Relaxed structures: K2In3

In K2In3, every In atom was replaced by Al, Ga or Tl. Each began in the structure of K2In3, and the atoms and the lattice relaxed within its symmetry.

K2In3 (I4/mmm), unstable to distortion according to a learned potential, relaxed in r2SCAN (our DFT code):
{"group": "I4/mmm", "cell": {"a": 6.852, "c": 15.266}, "sites": [["In", "4e", 0, 0, 0.1532], ["In", "8i", 0, 0.2961, 0], ["K", "4d", 0, 0.5, 0.25], ["K", "4e", 0, 0, 0.3913]]}

K2In3 (I4/mmm), unstable to distortion according to a learned potential, relaxed in PBEsol (VASP):
{"group": "I4/mmm", "cell": {"a": 6.814, "c": 15.126}, "sites": [["In", "4e", 0, 0, 0.1538], ["In", "8i", 0, 0.2963, 0], ["K", "4d", 0, 0.5, 0.25], ["K", "4e", 0, 0, 0.3902]]}

K2In3 (I4/mmm), unstable to distortion according to a learned potential, relaxed in r2SCAN+D3(BJ)-ATM (our DFT code):
{"group": "I4/mmm", "cell": {"a": 6.814, "c": 15.115}, "sites": [["In", "4e", 0, 0, 0.1543], ["In", "8i", 0, 0.2964, 0], ["K", "4d", 0, 0.5, 0.25], ["K", "4e", 0, 0, 0.3917]]}

K2In3 (I4/mmm), unstable to distortion according to a learned potential, relaxed in HISS+SOC (our DFT code):
{"group": "I4/mmm", "cell": {"a": 6.842, "c": 15.421}, "sites": [["In", "4e", 0, 0, 0.1503], ["In", "8i", 0, 0.2961, 0], ["K", "4d", 0, 0.5, 0.25], ["K", "4e", 0, 0, 0.3897]]}

K2Al3 (I4/mmm), relaxed in PBEsol (VASP):
{"group": "I4/mmm", "cell": {"a": 6.29, "c": 14.961}, "sites": [["Al", "4e", 0, 0, 0.1369], ["Al", "8i", 0, 0.2928, 0], ["K", "4d", 0, 0.5, 0.25], ["K", "4e", 0, 0, 0.389]]}

K2Al3 (I4/mmm), relaxed in HISS+SOC (our DFT code):
{"group": "I4/mmm", "cell": {"a": 6.305, "c": 15.279}, "sites": [["Al", "4e", 0, 0, 0.1334], ["Al", "8i", 0, 0.2919, 0], ["K", "4d", 0, 0.5, 0.25], ["K", "4e", 0, 0, 0.389]]}

K2Ga3 (I4/mmm), relaxed in r2SCAN (our DFT code):
{"group": "I4/mmm", "cell": {"a": 6.1, "c": 14.683}, "sites": [["Ga", "4e", 0, 0, 0.1386], ["Ga", "8i", 0, 0.2943, 0], ["K", "4d", 0, 0.5, 0.25], ["K", "4e", 0, 0, 0.3907]]}

K2Ga3 (I4/mmm), relaxed in PBEsol (VASP):
{"group": "I4/mmm", "cell": {"a": 6.084, "c": 14.543}, "sites": [["Ga", "4e", 0, 0, 0.14], ["Ga", "8i", 0, 0.2948, 0], ["K", "4d", 0, 0.5, 0.25], ["K", "4e", 0, 0, 0.3902]]}

K2Ga3 (I4/mmm), relaxed in r2SCAN+D3(BJ)-ATM (our DFT code):
{"group": "I4/mmm", "cell": {"a": 6.07, "c": 14.521}, "sites": [["Ga", "4e", 0, 0, 0.1397], ["Ga", "8i", 0, 0.2946, 0], ["K", "4d", 0, 0.5, 0.25], ["K", "4e", 0, 0, 0.3904]]}

K2Ga3 (I4/mmm), relaxed in HISS+SOC (our DFT code):
{"group": "I4/mmm", "cell": {"a": 6.106, "c": 14.887}, "sites": [["Ga", "4e", 0, 0, 0.1361], ["Ga", "8i", 0, 0.2942, 0], ["K", "4d", 0, 0.5, 0.25], ["K", "4e", 0, 0, 0.3904]]}

K2Tl3 (I4/mmm), unstable to distortion according to a learned potential, relaxed in PBEsol (VASP):
{"group": "I4/mmm", "cell": {"a": 7.09, "c": 15.162}, "sites": [["K", "4d", 0, 0.5, 0.25], ["K", "4e", 0, 0, 0.3902], ["Tl", "4e", 0, 0, 0.1615], ["Tl", "8i", 0, 0.2956, 0]]}

K2Tl3 (I4/mmm), unstable to distortion according to a learned potential, relaxed in r2SCAN+D3(BJ)-ATM (our DFT code):
{"group": "I4/mmm", "cell": {"a": 7.069, "c": 15.06}, "sites": [["K", "4d", 0, 0.5, 0.25], ["K", "4e", 0, 0, 0.3927], ["Tl", "4e", 0, 0, 0.1637], ["Tl", "8i", 0, 0.2952, 0]]}

K2Tl3 (I4/mmm), unstable to distortion according to a learned potential, relaxed in HISS+SOC (our DFT code):
{"group": "I4/mmm", "cell": {"a": 7.077, "c": 15.209}, "sites": [["K", "4d", 0, 0.5, 0.25], ["K", "4e", 0, 0, 0.3904], ["Tl", "4e", 0, 0, 0.1591], ["Tl", "8i", 0, 0.2953, 0]]}

K2Al3 (I4/mmm), held on the lattice of K2In3, relaxed in r2SCAN (our DFT code):
{"group": "I4/mmm", "cell": {"a": 6.828, "c": 15.285}, "sites": [["Al", "4e", 0, 0, 0.1351], ["Al", "8i", 0, 0.2809, 0], ["K", "4d", 0, 0.5, 0.25], ["K", "4e", 0, 0, 0.3878]]}

K2Al3 (I4/mmm), held on the lattice of K2In3, relaxed in PBEsol (VASP):
{"group": "I4/mmm", "cell": {"a": 6.784, "c": 15.148}, "sites": [["Al", "4e", 0, 0, 0.1359], ["Al", "8i", 0, 0.2839, 0], ["K", "4d", 0, 0.5, 0.25], ["K", "4e", 0, 0, 0.3865]]}

K2Al3 (I4/mmm), held on the lattice of K2In3, relaxed in r2SCAN+D3(BJ)-ATM (our DFT code):
{"group": "I4/mmm", "cell": {"a": 6.792, "c": 15.134}, "sites": [["Al", "4e", 0, 0, 0.1362], ["Al", "8i", 0, 0.2818, 0], ["K", "4d", 0, 0.5, 0.25], ["K", "4e", 0, 0, 0.3878]]}

K2Al3 (I4/mmm), held on the lattice of K2In3, relaxed in HISS+SOC (our DFT code):
{"group": "I4/mmm", "cell": {"a": 6.821, "c": 15.437}, "sites": [["Al", "4e", 0, 0, 0.1334], ["Al", "8i", 0, 0.2816, 0], ["K", "4d", 0, 0.5, 0.25], ["K", "4e", 0, 0, 0.3867]]}
